Relaxed structures: Cmcm BaZnOS(010) on Fm-3m SrS(100)

3 cells of BaZnOS(010) on 4 of SrS(100), with [001] along [001]; the film is strained by +2.1% and −1.1% in the plane and −0.7% along its normal. The learned potential PET-MAD placed the film on the substrate, for up to three pairs of terminations. DFT then relaxed up to 6 Å on each side of the interface, with the rest of the substrate held and the rest of the film rigid, and the same atoms of each slab alone.

The interface (18 Ba, 18 O, 42 S, 24 Sr and 18 Zn atoms), relaxed in r2SCAN+rVV10:
120
Lattice="4.2603 4.2603 0 -8.5205 8.5205 0 0 0 50.4" pbc="T T F"
S 0.004 0.003 7.537
S -4.257 4.264 7.537
S 0.004 4.264 7.537
S -4.257 8.524 7.537
Sr -2.126 2.133 7.583
Sr 2.134 2.133 7.583
Sr -6.387 6.393 7.583
Sr -2.126 6.393 7.583
Sr 0.005 0.004 10.525
S -2.127 2.134 10.54
S 2.133 2.134 10.54
Sr -4.255 4.264 10.525
Sr 0.005 4.264 10.525
S -6.387 6.395 10.54
S -2.127 6.395 10.54
Sr -4.255 8.524 10.525
S 0 0 13.547
Sr -2.13 2.13 13.547
Sr 2.13 2.13 13.547
S -4.26 4.26 13.547
S 0 4.26 13.547
Sr -6.39 6.39 13.547
Sr -2.13 6.39 13.547
S -4.26 8.521 13.547
Sr 0 0 16.559
S -2.13 2.13 16.559
S 2.13 2.13 16.559
Sr -4.26 4.26 16.559
Sr 0 4.26 16.559
S -6.39 6.39 16.559
S -2.13 6.39 16.559
Sr -4.26 8.521 16.559
S 0.03 0.029 19.55
S -4.294 8.489 19.548
S -0.033 4.232 19.572
S -4.228 4.287 19.571
Sr -2.108 6.42 19.575
Sr 2.106 6.36 19.573
Sr -2.159 10.622 19.577
Sr -6.364 10.675 19.578
Sr 0.066 0.074 22.517
Sr -0.098 4.191 22.529
Sr -4.164 4.323 22.534
Sr -4.333 8.443 22.514
S 2.034 6.263 22.559
S -2.036 6.518 22.568
S -2.251 10.535 22.573
S -6.273 10.758 22.577
S -2.219 4.284 25.284
S 0.455 1.285 25.373
S -4.835 7.34 25.39
Ba -2.746 9.428 26.349
Zn -0.887 2.815 26.447
Ba 2.618 3.458 26.354
Zn -3.523 5.776 26.45
Ba -0.085 6.42 26.397
Zn -6.455 8.574 26.455
O 0.265 3.91 27.672
O -4.683 4.69 27.672
O 2.294 6.05 27.724
O -2.436 6.787 27.734
O -5.448 9.724 27.712
O -3.209 11.681 27.709
Ba 0.592 1.422 29.04
Zn 1.3 4.966 28.997
Ba -4.989 7.187 29.038
Zn -1.449 7.891 28.997
Zn -4.327 10.698 28.986
Ba -2.205 4.296 29.061
S 2.743 3.57 30.172
S -0.073 6.429 30.188
S -2.883 9.298 30.169
S -0.781 2.882 31.608
S -3.621 5.722 31.608
S -6.462 8.562 31.608
Ba 1.35 5.013 32.719
Ba -1.49 7.853 32.719
Ba -4.33 10.693 32.719
Zn 0.64 1.463 32.804
Zn -2.2 4.303 32.804
Zn -5.041 7.144 32.804
O 1.705 2.529 34.07
O 3.839 4.655 34.074
O -1.135 5.369 34.07
O 0.999 7.495 34.074
O -3.975 8.21 34.07
O -1.841 10.335 34.074
Zn 2.77 3.593 35.339
Zn -0.07 6.433 35.339
Zn -2.91 9.273 35.339
Ba -0.779 2.881 35.425
Ba -3.619 5.721 35.425
Ba -6.459 8.562 35.425
S 1.349 5.012 36.536
S -1.491 7.852 36.536
S -4.331 10.692 36.536
S 0.639 1.462 37.984
S -2.201 4.302 37.984
S -5.042 7.142 37.984
Ba 2.769 3.594 39.121
Ba -0.071 6.434 39.121
Ba -2.911 9.274 39.121
Zn -0.784 2.88 39.15
Zn -3.624 5.721 39.15
Zn -6.464 8.561 39.15
O 2.427 6.089 40.435
O -0.413 8.929 40.435
O -3.253 11.769 40.435
O 0.257 3.922 40.453
O -2.583 6.763 40.453
O -5.423 9.603 40.453
Ba 0.641 1.457 41.709
Ba -2.199 4.297 41.709
Zn 1.346 5.013 41.736
Ba -5.039 7.137 41.709
Zn -1.494 7.853 41.736
Zn -4.335 10.693 41.736
S 2.765 3.592 42.872
S -0.075 6.432 42.872
S -2.915 9.272 42.872

The strained slab of Cmcm BaZnOS(010) alone (18 Ba, 18 O, 18 S and 18 Zn atoms), relaxed in r2SCAN+rVV10:
72
Lattice="4.2603 4.2603 0 -8.5205 8.5205 0 0 0 30.72" pbc="T T F"
S 0.637 1.46 6.567
S -2.202 4.301 6.568
S -5.044 7.14 6.567
Zn -0.783 2.879 7.696
Ba 2.769 3.588 7.726
Zn -3.624 5.719 7.696
Ba -0.071 6.43 7.726
Zn -6.464 8.56 7.696
Ba -2.913 9.268 7.726
O 0.302 3.964 8.993
O 2.387 6.05 8.987
O -2.539 6.805 8.993
O -0.454 8.889 8.986
O -5.376 9.646 8.991
O -3.292 11.732 8.989
Ba 0.637 1.46 10.308
Ba -2.203 4.3 10.308
Zn 1.347 5.008 10.292
Ba -5.043 7.141 10.308
Zn -1.494 7.849 10.292
Zn -4.333 10.69 10.292
S 2.768 3.59 11.462
S -0.072 6.43 11.462
S -2.913 9.27 11.462
S -0.783 2.88 12.886
S -3.623 5.72 12.886
S -6.463 8.56 12.886
Ba 1.348 5.011 13.997
Ba -1.492 7.851 13.997
Ba -4.332 10.691 13.997
Zn 0.638 1.461 14.082
Zn -2.202 4.301 14.082
Zn -5.043 7.141 14.082
O 1.703 2.527 15.348
O -1.137 5.367 15.348
O -3.977 8.207 15.348
O 3.838 4.653 15.351
O 0.998 7.493 15.351
O -1.843 10.333 15.351
Zn 2.768 3.591 16.616
Zn -0.072 6.431 16.616
Zn -2.912 9.271 16.616
Ba -0.781 2.879 16.702
Ba -3.621 5.719 16.702
Ba -6.461 8.559 16.702
S 1.347 5.01 17.814
S -1.493 7.85 17.814
S -4.333 10.69 17.814
S 0.637 1.46 19.262
S -2.203 4.3 19.262
S -5.043 7.14 19.262
Zn -0.786 2.878 20.427
Ba 2.768 3.592 20.399
Zn -3.626 5.718 20.427
Ba -0.073 6.432 20.399
Zn -6.466 8.558 20.427
Ba -2.913 9.272 20.399
O 0.255 3.92 21.73
O 2.425 6.087 21.712
O -2.585 6.76 21.73
O -0.415 8.927 21.712
O -5.425 9.601 21.73
O -3.255 11.767 21.712
Ba 0.639 1.454 22.986
Ba -2.201 4.295 22.986
Zn 1.344 5.01 23.013
Ba -5.041 7.135 22.986
Zn -1.496 7.851 23.013
Zn -4.337 10.691 23.013
S 2.764 3.589 24.149
S -0.077 6.43 24.149
S -2.917 9.27 24.149
